Relaxed surfaces of MoNbO4 (P21)

Miller indices refer to the conventional cell with roughly a = 5.8 Å, b = 4.9 Å, c = 5.7 Å, beta = 121.0°. A slab's termination, or an adsorbate's site, needn't be the most stable one. Unless it was free, the lattice is the bulk crystal's, which may come from another functional.

A (011) slab (16 Mo, 16 Nb and 64 O atoms), relaxed in r2SCAN with the first 40 atoms held:
96
Lattice="5.7866 0 0 -0.0817 13.7554 0 0 0 28.1799" pbc="T T F"
Nb 2.329 0.846 12.242
Nb 5.182 7.724 12.242
Mo 0.787 4.19 12.347
Mo 3.64 11.068 12.347
O 0.713 2.238 12.373
O 3.607 2.391 12.39
Nb 3.375 4.416 12.374
O 0.686 6.185 12.372
O 3.551 6.358 12.376
O 3.565 9.116 12.373
O 0.673 9.269 12.39
Nb 0.441 11.294 12.374
O 3.539 13.063 12.372
O 0.617 13.236 12.376
Mo 4.918 0.873 12.469
Mo 1.983 7.75 12.469
O 5.007 4.28 13.739
O 2.073 11.158 13.739
O 2.084 4.285 13.912
O 4.937 11.162 13.912
O 2.098 0.827 14.268
O 4.95 7.705 14.268
O 4.992 0.843 14.42
O 2.058 7.721 14.42
Nb 5.182 4.279 15.681
Nb 2.248 11.157 15.681
Mo 0.787 0.745 15.786
Nb 3.375 0.972 15.813
O 0.686 2.741 15.81
O 3.551 2.914 15.815
O 3.565 5.672 15.812
O 0.673 5.824 15.829
Mo 3.64 7.623 15.786
Nb 0.441 7.85 15.813
O 3.539 9.618 15.81
O 0.617 9.791 15.815
O 0.631 12.549 15.812
O 3.526 12.702 15.829
Mo 1.983 4.306 15.908
Mo 4.836 11.184 15.908
O 5.07 0.804 7.47
O 2.136 7.682 7.47
O 2.149 0.9 7.596
O 5.001 7.778 7.596
Nb 0.651 0.999 8.673
O 3.624 2.819 8.738
O 0.659 5.591 8.737
Nb 3.504 7.877 8.673
O 0.69 9.697 8.738
O 3.511 12.469 8.737
O 0.693 3.002 8.755
O 3.557 5.79 8.768
O 3.545 9.879 8.755
O 0.623 12.667 8.768
Mo 3.639 0.73 8.884
Mo 0.705 7.608 8.884
Nb 2.28 4.294 8.96
Nb 5.133 11.171 8.96
Mo 4.888 4.307 9.109
Mo 1.954 11.185 9.109
O 2.128 0.833 10.305
O 5.032 0.88 10.326
O 4.98 7.711 10.305
O 2.098 7.758 10.326
O 2.1 4.27 10.809
O 4.952 11.148 10.809
O 4.995 4.293 10.971
O 2.061 11.171 10.971
O 5.011 0.845 17.159
O 2.077 7.723 17.159
O 2.074 0.835 17.346
O 4.926 7.712 17.346
O 2.074 4.241 17.827
O 4.926 11.119 17.828
O 5.031 4.282 17.855
O 2.097 11.159 17.855
Nb 5.123 0.835 19.004
Nb 2.189 7.713 19.004
Mo 3.535 4.142 19.212
Mo 0.601 11.02 19.212
Mo 1.941 0.836 19.254
O 3.449 6.185 19.315
Mo 4.793 7.714 19.254
O 0.515 13.062 19.315
O 3.565 2.158 19.391
O 0.576 2.32 19.424
O 0.63 9.036 19.391
O 3.428 9.198 19.424
Nb 0.57 4.418 19.52
O 0.652 6.418 19.456
Nb 3.422 11.295 19.52
O 3.505 13.296 19.456
O 2.091 4.221 20.55
O 4.943 11.099 20.55
O 4.943 4.312 20.658
O 2.009 11.19 20.658

A (001) slab (8 Mo, 8 Nb and 32 O atoms), relaxed in r2SCAN:
48
Lattice="4.8672 0 0 0 5.7866 0 0 0 33.9933" pbc="T T F"
O 4.356 2.139 7.372
O 4.314 5.116 7.363
Mo 0.019 3.63 8.537
Nb 4.706 0.713 8.56
O 1.172 2.106 9.29
O 1.137 5.093 9.327
O 3.539 3.649 9.849
O 3.418 0.729 9.918
Nb 2.333 2.355 10.907
Mo 2.428 4.97 10.957
O 1.36 0.746 11.826
O 1.232 3.628 11.942
O 3.729 2.094 12.233
O 3.794 5.017 12.397
Mo 4.853 0.791 13.274
Nb 4.719 3.412 13.445
O 0.932 5.004 14.291
O 1.04 2.094 14.418
O 3.467 0.706 14.71
O 3.353 3.549 14.817
Nb 2.29 5.187 15.699
Mo 2.42 1.991 15.863
O 1.372 3.568 16.744
O 1.275 0.678 16.878
O 3.708 4.945 17.116
O 3.806 2.055 17.25
Mo 4.853 3.633 18.131
Nb 4.723 0.437 18.295
O 0.919 2.075 19.177
O 1.033 4.918 19.284
O 3.474 3.529 19.575
O 3.365 0.62 19.703
Nb 2.286 2.212 20.549
Mo 2.42 4.833 20.72
O 1.361 0.607 21.597
O 1.295 3.53 21.761
O 3.665 1.996 22.052
O 3.794 4.877 22.168
Mo 4.862 0.654 23.037
Nb 4.767 3.269 23.087
O 1.106 1.974 24.145
O 0.984 4.894 24.076
O 3.571 0.53 24.667
O 3.605 3.517 24.704
Nb 2.273 4.911 25.434
Mo 2.452 1.993 25.457
O 1.881 0.508 26.631
O 1.923 3.485 26.622

A (010) slab (12 Mo, 12 Nb and 48 O atoms), relaxed in r2SCAN with the first 28 atoms held:
72
Lattice="5.7866 0 0 -0.0817 9.7186 0 0 0 29.1172" pbc="T T F"
O 0.698 2.681 11.874
O 3.551 7.541 11.874
O 5.032 0.112 12.257
O 2.098 4.971 12.257
O 2.14 0.232 12.353
O 4.992 5.091 12.353
Nb 0.523 1.308 13.246
Nb 3.375 6.167 13.246
Mo 3.721 1.129 13.387
Mo 0.787 5.988 13.387
O 2.154 2.178 14.307
O 5.007 7.037 14.307
O 5.019 2.303 14.426
O 2.084 7.163 14.426
O 3.607 4.747 14.691
O 0.673 9.607 14.691
O 0.713 4.628 14.787
O 3.565 9.487 14.787
Nb 2.329 3.551 15.68
Nb 5.182 8.411 15.68
Mo 4.918 3.731 15.821
Mo 1.983 8.59 15.821
O 0.698 2.681 16.741
O 3.551 7.541 16.741
O 3.62 2.556 16.86
O 0.686 7.415 16.86
O 5.032 0.112 17.124
O 2.098 4.971 17.124
O 2.233 0.96 7.257
O 5.086 5.819 7.257
O 5.091 0.542 7.374
O 2.157 5.402 7.374
Nb 0.712 1.192 8.385
Nb 3.565 6.051 8.385
Mo 3.617 1.185 8.59
Mo 0.683 6.044 8.59
O 5.033 2.404 9.174
O 2.099 7.263 9.174
O 2.097 2.358 9.38
O 4.949 7.218 9.38
O 3.607 4.767 9.752
O 0.673 9.627 9.752
O 0.698 4.691 9.882
O 3.55 9.55 9.883
Nb 2.338 3.6 10.893
Mo 4.941 3.723 10.922
Nb 5.191 8.459 10.893
Mo 2.007 8.582 10.922
O 3.645 2.52 11.935
O 0.711 7.379 11.935
O 2.152 0.204 17.273
O 5.005 5.063 17.273
Nb 0.535 1.269 18.127
Nb 3.388 6.129 18.127
Mo 3.754 1.169 18.232
Mo 0.82 6.028 18.232
O 2.157 2.113 19.23
O 5.048 2.392 19.242
O 5.009 6.972 19.23
O 2.114 7.252 19.242
O 0.789 4.775 19.749
O 3.453 4.782 19.699
O 0.518 9.641 19.699
O 3.641 9.635 19.749
Nb 2.158 3.462 20.561
Mo 5.024 3.766 20.575
Nb 5.01 8.322 20.561
Mo 2.089 8.625 20.575
O 0.741 3.131 21.721
O 3.593 7.991 21.721
O 3.55 3.152 21.755
O 0.615 8.011 21.755

A (100) slab (12 Mo, 12 Nb and 48 O atoms), relaxed in r2SCAN:
72
Lattice="4.8672 0 0 0 11.3529 0 0 0 28.6547" pbc="T T F"
O 1.1 4.937 7.444
O 1.101 10.614 7.444
O 1.296 2.08 7.471
O 1.296 7.756 7.471
Mo 0.186 0.894 8.247
Mo 0.186 6.57 8.247
Nb 2.274 3.791 8.309
Nb 2.274 9.468 8.309
O 3.788 2.425 8.698
O 3.544 5.303 8.727
O 3.788 8.102 8.698
O 3.544 10.979 8.727
O 1.075 0.621 9.934
O 1.075 6.297 9.934
O 1.367 3.452 9.984
O 1.367 9.128 9.984
Nb 4.729 2.171 10.503
Nb 4.729 7.848 10.503
Mo 2.509 5.044 10.558
Mo 2.509 10.721 10.558
O 3.921 3.874 11.321
O 3.921 9.55 11.321
O 3.409 1.055 11.356
O 3.409 6.731 11.356
O 0.961 2.226 12.331
O 0.961 7.902 12.331
O 1.478 5.065 12.375
O 1.478 10.741 12.375
Mo 0.066 3.944 13.142
Mo 0.066 9.62 13.142
Nb 2.341 1.154 13.212
Nb 2.341 6.83 13.212
O 3.8 5.501 13.728
O 3.8 11.178 13.728
O 3.525 2.676 13.79
O 3.525 8.353 13.79
O 1.367 0.787 14.926
O 1.091 3.612 14.865
O 1.367 6.463 14.926
O 1.091 9.288 14.865
Nb 4.775 5.134 15.443
Nb 4.775 10.811 15.442
Mo 2.5 2.344 15.512
Mo 2.5 8.021 15.512
O 3.912 1.223 16.28
O 3.395 4.062 16.324
O 3.912 6.9 16.28
O 3.395 9.739 16.324
O 1.488 2.414 17.334
O 0.975 5.233 17.298
O 1.488 8.091 17.334
O 0.975 10.91 17.298
Mo 0.076 1.244 18.097
Mo 0.076 6.92 18.097
Nb 2.295 4.117 18.151
Nb 2.295 9.793 18.151
O 3.801 2.837 18.67
O 3.508 5.667 18.72
O 3.801 8.513 18.67
O 3.508 11.344 18.72
O 1.11 0.985 19.927
O 1.11 6.662 19.928
O 1.354 3.863 19.956
O 1.354 9.539 19.957
Nb 4.708 2.497 20.345
Nb 4.708 8.173 20.345
Mo 2.62 5.395 20.408
Mo 2.62 11.071 20.408
O 3.534 1.351 21.21
O 3.73 4.208 21.183
O 3.534 7.027 21.211
O 3.73 9.885 21.184
